Relaxed structures from a DFT study of HfI4 adsorbed on Si(100)-(2×1), with one H on each dimer atom

They can include metastable forms and reference structures, such as a clean host or a free molecule. Learned potentials proposed many of the starting structures, and made any amorphous part.

A slab (H24HfI4Si56), relaxed in r2SCAN+rVV10 with the first 32 atoms held:
85
Lattice="10.8715 0 0 0 10.8715 0 0 0 31" pbc="T T F"
H 0.806 0.806 5.006
H 6.239 0.804 5
H 1.912 1.912 5.006
H 7.35 1.914 5
H 3.524 3.524 5.006
H 8.957 3.522 5
H 4.63 4.63 5.006
H 10.068 4.632 5
H 0.804 6.239 5
H 6.242 6.242 5.006
H 7.348 7.348 5.006
H 1.914 7.35 5
H 3.522 8.957 5
H 8.959 8.959 5.006
H 4.632 10.068 5
H 10.066 10.066 5.006
Si 0 0 5.928
Si 5.436 0 5.928
Si 2.718 2.718 5.928
Si 8.154 2.718 5.928
Si 0 5.436 5.928
Si 5.436 5.436 5.928
Si 2.718 8.154 5.928
Si 8.154 8.154 5.928
Si 4.077 1.359 7.287
Si 9.513 1.359 7.287
Si 1.359 4.077 7.287
Si 6.795 4.077 7.287
Si 4.077 6.795 7.287
Si 9.513 6.795 7.287
Si 1.359 9.513 7.287
Si 6.795 9.513 7.287
Si 8.132 0.022 8.643
Si 5.457 2.697 8.643
Si 10.849 2.741 8.644
Si 8.177 5.413 8.644
Si 2.693 5.461 8.643
Si 0.025 8.129 8.643
Si 5.413 8.177 8.644
Si 2.741 10.849 8.644
Si 1.36 1.36 9.918
Si 4.074 4.08 9.917
Si 6.794 6.794 9.918
Si 9.515 9.511 9.916
Si 6.794 1.36 10.08
Si 9.515 4.078 10.084
Si 1.359 6.795 10.086
Si 4.076 9.511 10.084
Si 2.715 2.724 11.234
Si 5.431 5.439 11.234
Si 8.157 8.151 11.232
Si 0.003 10.868 11.232
Si 5.436 0.001 11.479
Si 8.153 2.718 11.479
Si 0.002 5.436 11.488
Si 2.718 8.152 11.489
Si 9.587 1.281 12.716
Si 4.002 1.439 12.717
Si 1.435 4.004 12.735
Si 6.716 4.152 12.717
Si 4.15 6.719 12.735
Si 9.436 6.866 12.73
Si 6.873 9.439 12.716
Si 1.288 9.59 12.731
Si 2.212 0.518 13.937
Si 0.503 2.206 13.935
Si 4.933 3.221 13.941
Si 7.636 5.942 13.937
Si 5.949 7.651 13.935
Si 10.359 8.666 13.933
Si 8.656 10.37 13.941
Si 3.231 4.923 13.953
H 2.59 0.179 15.338
H 0.122 2.548 15.337
H 5.314 2.84 15.333
H 7.977 5.564 15.338
H 5.608 8.032 15.337
H 10.742 8.283 15.327
H 8.271 10.754 15.331
H 2.865 5.288 15.352
I 10.692 5.273 17.008
I 2.885 8.332 16.994
Hf 0.646 7.515 18.186
I 9.632 9.404 18.241
I 1.255 6.918 20.704

A slab (H24HfI4Si56), relaxed in r2SCAN+rVV10 with the first 32 atoms held:
85
Lattice="10.8715 0 0 0 10.8715 0 0 0 31" pbc="T T F"
H 0.806 0.806 5.006
H 6.239 0.804 5
H 1.912 1.912 5.006
H 7.35 1.914 5
H 3.524 3.524 5.006
H 8.957 3.522 5
H 4.63 4.63 5.006
H 10.068 4.632 5
H 0.804 6.239 5
H 6.242 6.242 5.006
H 7.348 7.348 5.006
H 1.914 7.35 5
H 3.522 8.957 5
H 8.959 8.959 5.006
H 4.632 10.068 5
H 10.066 10.066 5.006
Si 0 0 5.928
Si 5.436 0 5.928
Si 2.718 2.718 5.928
Si 8.154 2.718 5.928
Si 0 5.436 5.928
Si 5.436 5.436 5.928
Si 2.718 8.154 5.928
Si 8.154 8.154 5.928
Si 4.077 1.359 7.287
Si 9.513 1.359 7.287
Si 1.359 4.077 7.287
Si 6.795 4.077 7.287
Si 4.077 6.795 7.287
Si 9.513 6.795 7.287
Si 1.359 9.513 7.287
Si 6.795 9.513 7.287
Si 8.128 0.026 8.643
Si 5.457 2.695 8.645
Si 10.848 2.742 8.643
Si 8.177 5.414 8.643
Si 2.696 5.458 8.645
Si 0.023 8.13 8.643
Si 5.412 8.178 8.644
Si 2.742 10.85 8.644
Si 1.361 1.362 9.916
Si 4.076 4.076 9.922
Si 6.796 6.797 9.917
Si 9.51 9.513 9.913
Si 6.79 1.359 10.086
Si 9.511 4.077 10.083
Si 1.36 6.795 10.084
Si 4.079 9.516 10.085
Si 2.713 2.719 11.241
Si 5.44 5.436 11.233
Si 8.149 8.161 11.233
Si 0.002 10.87 11.223
Si 5.433 0.002 11.495
Si 8.15 2.719 11.482
Si -0.001 5.436 11.482
Si 2.72 8.158 11.482
Si 9.589 1.279 12.708
Si 3.991 1.434 12.738
Si 1.429 4.004 12.733
Si 6.719 4.153 12.732
Si 4.157 6.723 12.719
Si 9.436 6.875 12.715
Si 6.871 9.439 12.738
Si 1.282 9.592 12.72
Si 0.49 2.211 13.94
Si 4.912 3.237 13.938
Si 3.218 4.947 13.944
Si 7.655 5.946 13.94
Si 5.944 7.641 13.949
Si 10.369 8.658 13.937
Si 8.674 10.365 13.939
Si 2.196 0.508 13.955
H 2.561 0.114 15.347
H 0.065 2.583 15.322
H 5.281 2.859 15.335
H 2.852 5.35 15.333
H 8.058 5.579 15.329
H 5.563 8.004 15.346
H 10.745 8.279 15.331
H 8.327 10.754 15.337
I 5.643 0.055 17.145
I 2.388 2.902 17.63
I 6.513 4.339 18.002
Hf 4.862 2.28 18.393
I 4.815 1.775 21.003
